Relaxed structures from a DFT study of these cases:
- HfI4 adsorbed on a full inhibitor layer of pyridine (bound by pyridine → C5H4N* + ½ H2; 4.7 per nm²) on bare Cu(111)
- the reaction HfI4 → HfI3* + I* at a full inhibitor layer of pyridine (bound by pyridine → C5H4N* + ½ H2; 4.7 per nm²) on bare Cu(111)
- the reaction [C5H4N]* + HfI4 → I* + [C5H4N]HfI3* at a full inhibitor layer of pyridine (bound by pyridine → C5H4N* + ½ H2; 4.7 per nm²) on bare Cu(111)
- HfI4 adsorbed on a full inhibitor layer of pyridine (bound by pyridine → C5H4N* + ½ H2; 4.7 per nm²), less one molecule per cell, on bare Cu(111)
- the reaction [C5H4N]* + HfI4 → I* + [C5H4N]HfI3* at a full inhibitor layer of pyridine (bound by pyridine → C5H4N* + ½ H2; 4.7 per nm²), less one molecule per cell, on bare Cu(111)

They can include metastable forms and reference structures, such as a clean host or a free molecule. Learned potentials proposed many of the starting structures, and made any amorphous part.

A slab (C35Cu108H28HfI4N7), relaxed in r2SCAN+rVV10 with the first 54 atoms held:
183
Lattice="13.0813 0 0 -6.5407 11.3288 0 0 0 30" pbc="T T F"
Cu 2.907 0 6
Cu 7.267 0 6
Cu 11.628 0 6
Cu 0.727 1.259 6
Cu 5.087 1.259 6
Cu 9.448 1.259 6
Cu -1.454 2.518 6
Cu 2.907 2.518 6
Cu 7.267 2.518 6
Cu 0.727 3.776 6
Cu 5.087 3.776 6
Cu 9.448 3.776 6
Cu -1.454 5.035 6
Cu 2.907 5.035 6
Cu 7.267 5.035 6
Cu -3.634 6.294 6
Cu 0.727 6.294 6
Cu 5.087 6.294 6
Cu -1.454 7.553 6
Cu 2.907 7.553 6
Cu 7.267 7.553 6
Cu -3.634 8.811 6
Cu 0.727 8.811 6
Cu 5.087 8.811 6
Cu -5.814 10.07 6
Cu -1.453 10.07 6
Cu 2.907 10.07 6
Cu 1.454 0 8.056
Cu 5.814 0 8.056
Cu 10.174 0 8.056
Cu -0.727 1.259 8.056
Cu 3.634 1.259 8.056
Cu 7.994 1.259 8.056
Cu 1.454 2.518 8.056
Cu 5.814 2.518 8.056
Cu 10.174 2.518 8.056
Cu -0.727 3.776 8.056
Cu 3.634 3.776 8.056
Cu 7.994 3.776 8.056
Cu -2.907 5.035 8.056
Cu 1.454 5.035 8.056
Cu 5.814 5.035 8.056
Cu -0.727 6.294 8.056
Cu 3.634 6.294 8.056
Cu 7.994 6.294 8.056
Cu -2.907 7.553 8.056
Cu 1.454 7.553 8.056
Cu 5.814 7.553 8.056
Cu -5.087 8.811 8.056
Cu -0.727 8.811 8.056
Cu 3.634 8.811 8.056
Cu -2.907 10.07 8.056
Cu 1.454 10.07 8.056
Cu 5.814 10.07 8.056
Cu 6.534 1.237 10.048
Cu -2.169 3.761 10.044
Cu 2.167 1.244 10.077
Cu 10.895 1.224 10.136
Cu 8.744 2.491 10.101
Cu 2.191 3.767 10.137
Cu 6.52 3.777 10.13
Cu 0.012 5.011 10.095
Cu 4.358 4.992 10.091
Cu 8.719 5.006 10.117
Cu -2.204 6.303 10.089
Cu 2.15 6.276 10.088
Cu 6.533 6.269 10.136
Cu 4.369 7.54 10.053
Cu 8.704 7.533 10.054
Cu -0.004 7.567 10.093
Cu -2.184 8.789 10.131
Cu 2.177 8.83 10.09
Cu 6.553 8.799 10.111
Cu -4.415 10.062 10.105
Cu -0.025 10.056 10.145
Cu 4.373 10.074 10.059
Cu -2.194 11.308 10.114
Cu 8.712 0.006 10.158
Cu 13.056 0.011 10.182
Cu 0.009 2.482 10.16
Cu 4.366 2.491 10.157
Cu 7.277 2.486 12.033
Cu -1.474 5.066 12.032
Cu 2.905 7.566 12.027
Cu 5.087 8.735 12.041
Cu 2.94 2.436 12.145
Cu -1.447 2.549 12.101
Cu 9.53 3.781 12.133
Cu -3.65 6.339 12.123
Cu 0.681 6.313 12.141
Cu 5.052 6.273 12.111
Cu -3.701 8.803 12.079
Cu 2.988 10.081 12.118
Cu -3.682 11.258 12.11
Cu 7.241 0.01 12.198
Cu 5.144 1.211 12.16
Cu 9.383 1.193 12.235
Cu 0.712 3.855 12.182
Cu 7.276 4.906 12.186
Cu 2.901 5.12 12.165
Cu -1.462 7.501 12.216
Cu 7.263 7.551 12.174
Cu 0.833 8.867 12.156
Cu -1.566 9.96 12.193
Cu 0.808 1.236 12.258
Cu 5.09 3.68 12.258
Cu 7.22 10.082 12.252
C 6.023 0.345 13.836
C 10.508 2.925 13.753
C 4.092 5.587 13.787
C 8.07 6.812 13.816
C 1.777 2.081 13.867
C -0.491 7.422 13.933
N 1.152 3.3 14.026
N 7.783 5.486 14.014
N 0.574 8.273 14.023
I 4.968 10.362 13.96
N 9.729 1.857 14.087
N 4.703 4.402 14.112
N -1.315 10.585 14.06
Cu 0.986 0.014 14.549
H -1.253 4.424 14.502
H 3.379 7.462 14.56
H -4.206 8.58 14.717
H 3.232 0.764 14.796
H 7.131 1.905 14.781
C -1.905 3.608 14.777
C 3.847 6.517 14.811
C 2.574 1.614 14.948
C 8.669 7.524 14.862
C 6.497 1.045 14.953
H -1.854 6.232 15.08
C -0.982 6.867 15.124
H 7.857 3.821 15.227
C 1.259 4.003 15.154
C 8.078 4.881 15.168
H 0.791 4.981 15.157
C 1.157 8.553 15.194
H 1.993 9.248 15.167
C -1.655 10.203 15.289
C 9.598 1.472 15.359
C 5.049 4.145 15.374
H -2.301 9.337 15.364
H 9.011 0.58 15.541
H 5.498 3.177 15.556
C 2.654 2.345 16.136
C 11.022 3.237 16.1
C 4.231 6.262 16.118
C 8.983 6.895 16.058
C 6.189 0.631 16.243
C 8.675 5.55 16.221
C -5.493 10.358 16.248
C 1.96 3.535 16.255
C -0.383 7.147 16.345
C 10.207 2.153 16.403
C 4.848 5.05 16.405
C 0.718 7.995 16.385
C -1.18 10.859 16.419
N 6.579 9.379 16.545
H -3.596 7.444 16.844
H -1.538 3.766 16.891
H 4.051 7.003 16.891
H 3.278 2.001 16.953
H 2.718 0.02 17.15
H 6.596 1.156 17.103
H 8.911 5.018 17.134
H 2.001 4.125 17.16
C -4.54 10.545 17.246
H -0.773 6.711 17.26
H 1.22 8.244 17.31
H 10.08 1.806 17.419
H 5.16 4.796 17.411
H 6.291 7.455 17.391
H -1.445 10.498 17.405
C 6.887 8.358 17.453
I 3.477 10.116 18.008
C 7.82 8.551 18.445
Hf 6.236 10.51 18.35
C -4.526 9.774 18.45
I 0.027 1.876 18.887
H 7.952 7.819 19.231
H -3.873 10.021 19.275
I 6.086 9.763 21.036

A slab (C35Cu108H28HfI4N7), relaxed in r2SCAN+rVV10 with the first 54 atoms held:
183
Lattice="13.0813 0 0 -6.5407 11.3288 0 0 0 30" pbc="T T F"
Cu 2.907 0 6
Cu 7.267 0 6
Cu 11.628 0 6
Cu 0.727 1.259 6
Cu 5.087 1.259 6
Cu 9.448 1.259 6
Cu -1.454 2.518 6
Cu 2.907 2.518 6
Cu 7.267 2.518 6
Cu 0.727 3.776 6
Cu 5.087 3.776 6
Cu 9.448 3.776 6
Cu -1.454 5.035 6
Cu 2.907 5.035 6
Cu 7.267 5.035 6
Cu -3.634 6.294 6
Cu 0.727 6.294 6
Cu 5.087 6.294 6
Cu -1.454 7.553 6
Cu 2.907 7.553 6
Cu 7.267 7.553 6
Cu -3.634 8.811 6
Cu 0.727 8.811 6
Cu 5.087 8.811 6
Cu -5.814 10.07 6
Cu -1.453 10.07 6
Cu 2.907 10.07 6
Cu 1.454 0 8.056
Cu 5.814 0 8.056
Cu 10.174 0 8.056
Cu -0.727 1.259 8.056
Cu 3.634 1.259 8.056
Cu 7.994 1.259 8.056
Cu 1.454 2.518 8.056
Cu 5.814 2.518 8.056
Cu 10.174 2.518 8.056
Cu -0.727 3.776 8.056
Cu 3.634 3.776 8.056
Cu 7.994 3.776 8.056
Cu -2.907 5.035 8.056
Cu 1.454 5.035 8.056
Cu 5.814 5.035 8.056
Cu -0.727 6.294 8.056
Cu 3.634 6.294 8.056
Cu 7.994 6.294 8.056
Cu -2.907 7.553 8.056
Cu 1.454 7.553 8.056
Cu 5.814 7.553 8.056
Cu -5.087 8.811 8.056
Cu -0.727 8.811 8.056
Cu 3.634 8.811 8.056
Cu -2.907 10.07 8.056
Cu 1.454 10.07 8.056
Cu 5.814 10.07 8.056
Cu 10.896 3.763 10.039
Cu 6.507 1.247 10.054
Cu 10.881 1.215 10.131
Cu 2.174 1.256 10.121
Cu -0.016 2.474 10.098
Cu 8.73 2.497 10.112
Cu 2.193 3.768 10.101
Cu 6.497 3.785 10.127
Cu 0.025 5.008 10.099
Cu 4.344 5.024 10.14
Cu 8.72 5.013 10.116
Cu -2.184 6.3 10.081
Cu 2.156 6.291 10.101
Cu 6.548 6.268 10.134
Cu 4.376 7.53 10.072
Cu 8.714 7.542 10.061
Cu 0.015 7.567 10.097
Cu -2.179 8.794 10.144
Cu 2.19 8.841 10.084
Cu 6.56 8.768 10.103
Cu -4.384 10.069 10.091
Cu -0.028 10.064 10.135
Cu 4.375 10.062 10.066
Cu -2.204 11.318 10.134
Cu 6.508 11.314 10.089
Cu 8.702 0.009 10.166
Cu 4.331 2.51 10.213
Cu 7.235 2.499 12.031
Cu -1.447 5.034 12.03
Cu 2.935 7.587 12.045
Cu 0.66 1.165 12.146
Cu -1.458 2.532 12.073
Cu 0.699 3.672 12.13
Cu 9.54 3.783 12.15
Cu 2.858 5.146 12.131
Cu -3.579 6.363 12.1
Cu 5.109 8.748 12.052
Cu -3.68 8.835 12.1
Cu 0.859 8.905 12.124
Cu 7.219 10.043 12.119
Cu 3.017 10.108 12.127
Cu 7.213 0.046 12.185
Cu 9.361 1.223 12.237
Cu 5.074 1.259 12.198
Cu 7.304 4.907 12.177
Cu 0.653 6.289 12.179
Cu 5.105 6.324 12.162
Cu -1.413 7.518 12.209
Cu 7.333 7.533 12.228
Cu -1.563 9.989 12.2
Cu -3.727 11.312 12.202
Cu 2.806 2.485 12.303
Cu 5.036 3.732 12.282
C 6.04 0.374 13.831
C 10.642 2.888 13.768
C 8.322 6.715 13.799
C 1.831 3.483 13.853
C -0.313 7.388 13.886
N 2.207 4.796 13.963
N 8.013 5.391 13.979
C 5.178 5.815 14.024
N 0.675 8.328 13.989
I 5.041 10.358 13.978
N 9.788 1.87 14.075
N 5.047 4.469 14.142
N -1.31 10.624 14.058
Cu -5.215 10.975 14.223
H -0.996 4.262 14.562
H 7.155 1.936 14.765
C -1.729 3.504 14.809
H -3.986 8.468 14.751
C 6.526 1.074 14.941
C -4.2 7.412 14.875
H 1.129 1.784 14.971
C 1.458 2.82 15.028
H -1.627 6.133 15.024
C 8.235 4.774 15.138
C 2.207 5.442 15.126
H 2.521 6.479 15.1
C -0.825 6.855 15.078
H 5.438 7.662 15.108
H 1.975 9.445 15.138
H 7.957 3.729 15.192
C 5.315 6.588 15.184
C 1.174 8.712 15.167
C 9.624 1.468 15.339
H 4.811 2.813 15.343
C 4.988 3.881 15.344
C -1.67 10.27 15.288
H -2.332 9.418 15.373
H 8.982 0.61 15.496
C 11.155 3.119 16.123
C 9.172 6.756 16.063
C -5.115 10.675 16.139
C 6.21 0.674 16.234
C 8.824 5.422 16.212
C 1.482 3.474 16.253
C 1.856 4.809 16.307
C -0.337 7.267 16.31
C 10.266 2.087 16.399
C 5.308 5.98 16.431
C 0.691 8.201 16.362
C -1.186 10.927 16.413
C 5.125 4.602 16.517
H 2.581 1.049 16.729
N 7.323 9.521 16.701
H -1.375 3.589 16.93
H -3.404 7.282 16.862
C 2.15 0.104 17.041
H 6.619 1.205 17.089
H 9.018 4.881 17.129
H 1.19 2.948 17.156
H 1.882 5.354 17.242
H -0.747 6.853 17.226
H 5.412 6.582 17.329
H 1.116 8.536 17.3
H 10.116 1.729 17.409
H -1.475 10.587 17.399
H 5.072 4.095 17.473
I 3.84 9.95 17.73
C -5.09 8.866 17.764
H 7.757 7.822 17.931
Hf 6.496 10.522 18.392
C -4.118 10.964 18.38
C -4.258 9.583 18.612
H 2.907 0.277 19.102
I -0.3 1.835 19.285
H -3.855 9.118 19.503
I 6.278 9.377 20.897

A slab (C35Cu108H28N7), relaxed in r2SCAN+rVV10 with the first 54 atoms held:
178
Lattice="13.0813 0 0 -6.5407 11.3288 0 0 0 25" pbc="T T F"
Cu 2.907 0 6
Cu 7.267 0 6
Cu 11.628 0 6
Cu 0.727 1.259 6
Cu 5.087 1.259 6
Cu 9.448 1.259 6
Cu -1.454 2.518 6
Cu 2.907 2.518 6
Cu 7.267 2.518 6
Cu 0.727 3.776 6
Cu 5.087 3.776 6
Cu 9.448 3.776 6
Cu -1.454 5.035 6
Cu 2.907 5.035 6
Cu 7.267 5.035 6
Cu -3.634 6.294 6
Cu 0.727 6.294 6
Cu 5.087 6.294 6
Cu -1.454 7.553 6
Cu 2.907 7.553 6
Cu 7.267 7.553 6
Cu -3.634 8.811 6
Cu 0.727 8.811 6
Cu 5.087 8.811 6
Cu -5.814 10.07 6
Cu -1.453 10.07 6
Cu 2.907 10.07 6
Cu 1.454 0 8.056
Cu 5.814 0 8.056
Cu 10.174 0 8.056
Cu -0.727 1.259 8.056
Cu 3.634 1.259 8.056
Cu 7.994 1.259 8.056
Cu 1.454 2.518 8.056
Cu 5.814 2.518 8.056
Cu 10.174 2.518 8.056
Cu -0.727 3.776 8.056
Cu 3.634 3.776 8.056
Cu 7.994 3.776 8.056
Cu -2.907 5.035 8.056
Cu 1.454 5.035 8.056
Cu 5.814 5.035 8.056
Cu -0.727 6.294 8.056
Cu 3.634 6.294 8.056
Cu 7.994 6.294 8.056
Cu -2.907 7.553 8.056
Cu 1.454 7.553 8.056
Cu 5.814 7.553 8.056
Cu -5.087 8.811 8.056
Cu -0.727 8.811 8.056
Cu 3.634 8.811 8.056
Cu -2.907 10.07 8.056
Cu 1.454 10.07 8.056
Cu 5.814 10.07 8.056
Cu 6.515 1.24 10.065
Cu 10.908 1.232 10.103
Cu 2.176 1.268 10.091
Cu -0.011 2.493 10.1
Cu 8.733 2.489 10.126
Cu 2.196 3.777 10.112
Cu 6.517 3.77 10.14
Cu 10.886 3.764 10.063
Cu 0.008 5.01 10.091
Cu 8.728 5.002 10.146
Cu -2.198 6.302 10.108
Cu 2.176 6.289 10.099
Cu 6.551 6.256 10.144
Cu 4.373 7.533 10.078
Cu 8.711 7.537 10.073
Cu -0.01 7.562 10.101
Cu 2.158 8.81 10.075
Cu 6.538 8.758 10.095
Cu -4.367 10.055 10.052
Cu -0.026 10.057 10.148
Cu 4.372 10.075 10.091
Cu -2.191 11.315 10.11
Cu 2.164 11.327 10.102
Cu 6.508 11.323 10.071
Cu 4.334 2.514 10.19
Cu 4.354 5.031 10.151
Cu -2.183 8.798 10.161
Cu 7.209 10.045 12.01
Cu 9.487 1.11 12.126
Cu 0.656 1.169 12.114
Cu 7.262 2.458 12.074
Cu -1.436 2.552 12.101
Cu 0.69 3.695 12.143
Cu -1.46 5.041 12.062
Cu 0.68 6.278 12.09
Cu -3.634 6.364 12.144
Cu 2.94 7.596 12.075
Cu -3.688 8.847 12.116
Cu 5.092 8.838 12.091
Cu 2.947 10.029 12.058
Cu -3.721 11.321 12.112
Cu 7.291 0.017 12.156
Cu 5.062 1.248 12.151
Cu 5.054 3.713 12.246
Cu 9.515 3.725 12.226
Cu 7.31 4.898 12.203
Cu 2.868 5.147 12.16
Cu 5.093 6.369 12.178
Cu -1.46 7.514 12.243
Cu 7.291 7.578 12.221
Cu 0.812 8.831 12.16
Cu -1.563 10.044 12.223
Cu 2.8 2.484 12.296
C 10.453 2.858 13.81
C 8.198 6.806 13.846
C 6.441 0.311 13.888
N 10.231 1.504 13.89
C 1.87 3.403 13.874
N 2.142 4.743 13.974
N 7.963 5.466 14.016
C 5.07 5.776 14.011
C -0.666 7.626 14.019
N -1.232 10.884 14.025
Cu -5.234 10.991 14.019
N 5.003 4.422 14.097
N 0.455 8.401 14.051
H 7.87 1.521 14.94
H -1.916 4.565 14.899
H -4.442 8.64 14.866
H 3.87 11.053 14.917
C 10.531 0.801 14.987
C 6.968 0.929 15.036
H 1.211 1.685 14.985
C 1.455 2.743 15.041
C 10.947 3.505 14.953
C 8.487 7.572 14.983
C 1.971 5.419 15.111
H 2.192 6.479 15.075
H 5.201 7.606 15.133
H 1.916 9.395 15.105
H 4.815 2.717 15.238
H 7.891 3.816 15.243
C 8.067 4.885 15.212
C 5.101 6.526 15.196
H -2.09 6.59 15.245
C -1.193 7.195 15.245
C 1.033 8.77 15.199
H -2.755 10.157 15.211
C -1.847 10.752 15.207
C 4.911 3.796 15.276
C -5.794 10.618 15.813
N 6.2 9.82 15.947
C 10.99 1.418 16.139
C 11.174 2.797 16.123
C 1.327 3.424 16.241
C 8.534 6.989 16.239
C 6.361 0.761 16.27
C 1.567 4.793 16.278
C 5.193 0.007 16.36
C 8.351 5.615 16.357
C 5.044 5.883 16.423
C -0.611 7.578 16.443
C 0.526 8.382 16.427
C 4.928 4.495 16.47
H 2.242 0.434 16.867
H 11.224 0.822 17.013
H -1.548 3.311 17.008
C -5.166 11.118 16.972
H 1.022 2.889 17.135
H -4.361 7.602 17.116
H 6.786 1.223 17.156
H 1.456 5.371 17.187
H 4.856 8.895 17.202
C 5.741 9.531 17.165
H 8.399 5.112 17.316
H 5.087 6.456 17.344
H 1.005 8.712 17.341
H -1.858 11.185 17.303
H 4.85 3.961 17.409
H -1.044 7.257 17.386
C -5.645 10.805 18.237
C 6.315 9.991 18.344
H -5.156 11.191 19.127
H 5.897 9.719 19.306

A slab (C30Cu108H24HfI4N6), relaxed in r2SCAN+rVV10 with the first 54 atoms held:
173
Lattice="13.0813 0 0 -6.5407 11.3288 0 0 0 27.5" pbc="T T F"
Cu 2.907 0 6
Cu 7.267 0 6
Cu 11.628 0 6
Cu 0.727 1.259 6
Cu 5.087 1.259 6
Cu 9.448 1.259 6
Cu -1.454 2.518 6
Cu 2.907 2.518 6
Cu 7.267 2.518 6
Cu 0.727 3.776 6
Cu 5.087 3.776 6
Cu 9.448 3.776 6
Cu -1.454 5.035 6
Cu 2.907 5.035 6
Cu 7.267 5.035 6
Cu -3.634 6.294 6
Cu 0.727 6.294 6
Cu 5.087 6.294 6
Cu -1.454 7.553 6
Cu 2.907 7.553 6
Cu 7.267 7.553 6
Cu -3.634 8.811 6
Cu 0.727 8.811 6
Cu 5.087 8.811 6
Cu -5.814 10.07 6
Cu -1.453 10.07 6
Cu 2.907 10.07 6
Cu 1.454 0 8.055
Cu 5.814 0 8.055
Cu 10.174 0 8.055
Cu -0.727 1.259 8.055
Cu 3.634 1.259 8.055
Cu 7.994 1.259 8.055
Cu 1.454 2.518 8.055
Cu 5.814 2.518 8.055
Cu 10.174 2.518 8.055
Cu -0.727 3.776 8.055
Cu 3.634 3.776 8.055
Cu 7.994 3.776 8.055
Cu -2.907 5.035 8.055
Cu 1.454 5.035 8.055
Cu 5.814 5.035 8.055
Cu -0.727 6.294 8.055
Cu 3.634 6.294 8.055
Cu 7.994 6.294 8.055
Cu -2.907 7.553 8.055
Cu 1.454 7.553 8.055
Cu 5.814 7.553 8.055
Cu -5.087 8.811 8.055
Cu -0.727 8.811 8.055
Cu 3.634 8.811 8.055
Cu -2.907 10.07 8.055
Cu 1.454 10.07 8.055
Cu 5.814 10.07 8.055
Cu 0 0.012 10.101
Cu 8.713 0.008 10.126
Cu 2.169 1.245 10.065
Cu 6.534 1.237 10.062
Cu 10.898 1.245 10.143
Cu 4.343 2.465 10.138
Cu 8.731 2.504 10.101
Cu 6.513 3.767 10.114
Cu 10.892 3.771 10.053
Cu 0.006 5.007 10.1
Cu 4.356 4.999 10.101
Cu 8.701 5.02 10.13
Cu -2.217 6.305 10.103
Cu 2.174 6.276 10.095
Cu -0.007 7.547 10.085
Cu 4.371 7.543 10.121
Cu 8.702 7.536 10.056
Cu -2.166 8.807 10.128
Cu 2.187 8.8 10.053
Cu 6.546 8.786 10.122
Cu -4.392 10.055 10.081
Cu -0.005 10.058 10.119
Cu 4.381 10.053 10.106
Cu -2.167 11.302 10.108
Cu -0.014 2.515 10.16
Cu 2.188 3.757 10.154
Cu 6.51 6.274 10.165
Cu 7.271 2.474 12.044
Cu -1.482 5.085 12.043
Cu 9.485 3.796 12.142
Cu 0.703 6.331 12.115
Cu 2.882 7.563 12.099
Cu -3.651 8.826 12.07
Cu 0.751 8.801 12.088
Cu -5.785 10.086 12.142
Cu 2.939 10.064 12.054
Cu -3.621 11.268 12.064
Cu 7.249 0.003 12.165
Cu 11.682 0.034 12.158
Cu 5.125 1.176 12.205
Cu 9.411 1.188 12.216
Cu 0.753 1.265 12.185
Cu 2.884 2.378 12.188
Cu -1.481 2.608 12.177
Cu 5.041 3.624 12.16
Cu 0.696 3.903 12.218
Cu 7.205 4.897 12.185
Cu 2.878 5.104 12.169
Cu 5.014 6.239 12.218
Cu -3.647 6.35 12.174
Cu -1.455 7.535 12.172
Cu 7.329 7.522 12.186
Cu 5.136 8.702 12.166
Cu -1.479 9.972 12.258
C 6.105 0.368 13.805
C 1.598 2.094 13.848
C 10.368 2.968 13.817
C 8.229 6.64 13.842
C 4.164 5.438 13.88
C 5.583 10.663 13.919
N 4.446 4.102 13.977
N 7.589 5.446 14.045
N 5.648 9.303 13.992
N 9.683 1.817 14.093
N 1.127 3.359 14.079
N -1.043 10.422 14.219
I 2.183 9.295 14.424
H 7.017 2.055 14.742
H -1.777 4.683 14.688
H 2.158 0.257 14.784
I -0.877 7.117 14.769
H -3.924 8.298 14.831
C 6.47 1.127 14.876
C 10.769 3.769 14.892
C 1.823 1.27 14.958
H 3.567 7.153 15.022
C 8.648 7.354 14.973
H -3.033 10.056 15.036
C 12.137 0.058 15.117
H 12.098 1.139 15.079
H 4.52 2.378 15.087
C 4.356 3.444 15.137
C 3.823 6.106 15.065
H 5.858 7.589 15.115
C 5.771 8.666 15.163
C -2.101 10.591 15.165
C 9.425 1.456 15.349
C 0.915 3.811 15.313
H 6.866 4.012 15.329
C 7.375 4.965 15.267
H 0.573 4.836 15.4
H 8.918 0.513 15.493
Hf -0.21 9.632 16.104
C 4.717 0.113 16.222
C 5.997 0.741 16.201
C 1.567 1.717 16.246
C 10.473 3.419 16.202
C 4.084 4.092 16.328
C 3.822 5.457 16.289
C 8.42 6.868 16.254
C 5.639 10.732 16.338
C 9.792 2.235 16.44
C 1.111 3.013 16.432
C 7.771 5.652 16.407
C 5.752 9.346 16.367
H -2.306 4.068 17.018
H 4.05 0.192 17.072
H 1.709 1.054 17.094
H 6.324 1.302 17.067
H 8.759 7.433 17.115
H 3.588 6.008 17.195
H 4.055 3.529 17.253
H 5.811 8.798 17.299
H 5.592 11.297 17.263
H 9.55 1.89 17.438
H 0.91 3.413 17.418
H 7.576 5.23 17.385
I 1.875 10.083 17.984
I -1.734 8.56 18.219

A slab (C30Cu108H24HfI4N6), relaxed in r2SCAN+rVV10 with the first 54 atoms held:
173
Lattice="13.0813 0 0 -6.5407 11.3288 0 0 0 27.5" pbc="T T F"
Cu 2.907 0 6
Cu 7.267 0 6
Cu 11.628 0 6
Cu 0.727 1.259 6
Cu 5.087 1.259 6
Cu 9.448 1.259 6
Cu -1.454 2.518 6
Cu 2.907 2.518 6
Cu 7.267 2.518 6
Cu 0.727 3.776 6
Cu 5.087 3.776 6
Cu 9.448 3.776 6
Cu -1.454 5.035 6
Cu 2.907 5.035 6
Cu 7.267 5.035 6
Cu -3.634 6.294 6
Cu 0.727 6.294 6
Cu 5.087 6.294 6
Cu -1.454 7.553 6
Cu 2.907 7.553 6
Cu 7.267 7.553 6
Cu -3.634 8.811 6
Cu 0.727 8.811 6
Cu 5.087 8.811 6
Cu -5.814 10.07 6
Cu -1.453 10.07 6
Cu 2.907 10.07 6
Cu 1.454 0 8.055
Cu 5.814 0 8.055
Cu 10.174 0 8.055
Cu -0.727 1.259 8.055
Cu 3.634 1.259 8.055
Cu 7.994 1.259 8.055
Cu 1.454 2.518 8.055
Cu 5.814 2.518 8.055
Cu 10.174 2.518 8.055
Cu -0.727 3.776 8.055
Cu 3.634 3.776 8.055
Cu 7.994 3.776 8.055
Cu -2.907 5.035 8.055
Cu 1.454 5.035 8.055
Cu 5.814 5.035 8.055
Cu -0.727 6.294 8.055
Cu 3.634 6.294 8.055
Cu 7.994 6.294 8.055
Cu -2.907 7.553 8.055
Cu 1.454 7.553 8.055
Cu 5.814 7.553 8.055
Cu -5.087 8.811 8.055
Cu -0.727 8.811 8.055
Cu 3.634 8.811 8.055
Cu -2.907 10.07 8.055
Cu 1.454 10.07 8.055
Cu 5.814 10.07 8.055
Cu 10.9 3.77 10.039
Cu 6.497 1.205 10.131
Cu 2.153 1.254 10.136
Cu 10.879 1.253 10.142
Cu -0.012 2.515 10.117
Cu 8.724 2.5 10.109
Cu 2.2 3.745 10.127
Cu 6.513 3.762 10.124
Cu 0.015 5.033 10.07
Cu 4.363 5.011 10.128
Cu 8.71 5.018 10.112
Cu -2.207 6.308 10.106
Cu 2.189 6.277 10.08
Cu 6.54 6.263 10.129
Cu -0.013 7.524 10.079
Cu 4.367 7.536 10.096
Cu 8.699 7.536 10.054
Cu -2.175 8.787 10.075
Cu 2.201 8.822 10.059
Cu -4.394 10.062 10.109
Cu 0.015 10.083 10.086
Cu 4.361 10.078 10.103
Cu -2.192 11.312 10.052
Cu 6.536 11.302 10.109
Cu 8.692 0.02 10.218
Cu 4.346 2.494 10.173
Cu 6.544 8.783 10.154
Cu 7.234 2.404 12.042
Cu -1.446 5.098 12.025
Cu 0.737 8.786 12.035
Cu -1.469 2.622 12.144
Cu 0.702 3.835 12.115
Cu 9.504 3.79 12.109
Cu 2.91 5.058 12.125
Cu -3.593 6.364 12.141
Cu 2.883 7.565 12.106
Cu -3.588 8.789 12.052
Cu 5.098 8.806 12.119
Cu -1.427 9.989 12.054
Cu 2.909 10.036 12.143
Cu -3.606 11.242 12.088
Cu 11.626 0.029 12.151
Cu 5.034 1.135 12.216
Cu 0.628 1.287 12.167
Cu 5.065 3.678 12.232
Cu 7.289 4.866 12.17
Cu 0.727 6.345 12.154
Cu 5.089 6.337 12.151
Cu 7.332 7.501 12.196
Cu 7.305 9.977 12.233
Cu 9.409 1.212 12.313
Cu 2.801 2.537 12.251
Cu -1.41 7.564 12.268
Cu 0.692 11.22 12.423
C 3.744 0.638 13.789
C 10.451 3.148 13.787
C 8.263 6.67 13.808
C 0.111 0.563 13.918
N 7.913 5.36 14.002
C 5.073 5.75 13.987
N 3.022 1.751 14.113
N 4.967 4.398 14.089
N 6.963 10.576 14.111
N 9.875 1.966 14.168
H 6.814 2.164 14.301
C 7.075 0.044 14.375
H -1.712 4.963 14.488
I 1.517 5.248 14.465
Hf 1.219 8.269 14.501
H -1.97 10.133 14.537
I 3.761 9.597 14.552
C -2.172 4.026 14.781
H -4.168 8.452 14.789
C -2.516 11.03 14.795
H -0.435 2.378 14.907
C 8.584 7.431 14.934
C -0.226 1.327 15.042
C 6.86 1.303 14.966
H 5.365 7.552 15.097
C 7.935 4.807 15.208
C 5.189 6.491 15.164
N 0.583 10.306 15.233
H 4.841 2.737 15.281
H 7.73 3.746 15.255
C 4.891 3.81 15.286
I -1.362 7.576 15.315
C 6.877 10.025 15.326
C 2.621 1.947 15.372
H 7.051 8.961 15.382
C 9.763 1.66 15.461
H 2.058 2.851 15.565
H 9.336 0.695 15.697
C 10.766 3.723 16.126
C -2.936 11.229 16.099
C 8.504 6.889 16.212
C -0.253 0.772 16.312
C 6.738 1.484 16.329
C 2.907 1.062 16.399
C 8.197 5.546 16.353
C 5.068 5.893 16.407
C 10.175 2.516 16.474
C 4.885 4.52 16.472
C 6.556 10.75 16.459
C 0.354 10.466 16.557
H 6.634 2.478 16.75
H -1.969 4.424 16.879
H -2.722 10.486 16.86
C 6.729 0.365 17.15
H 8.723 7.501 17.081
H 0.333 9.562 17.148
H -0.481 1.39 17.173
H 8.165 5.067 17.323
H 5.121 6.49 17.309
I 2.098 7.569 17.261
H 2.553 1.274 17.399
H 4.771 3.999 17.416
H 6.505 10.253 17.42
H 10.043 2.219 17.508
H 6.585 0.431 18.22
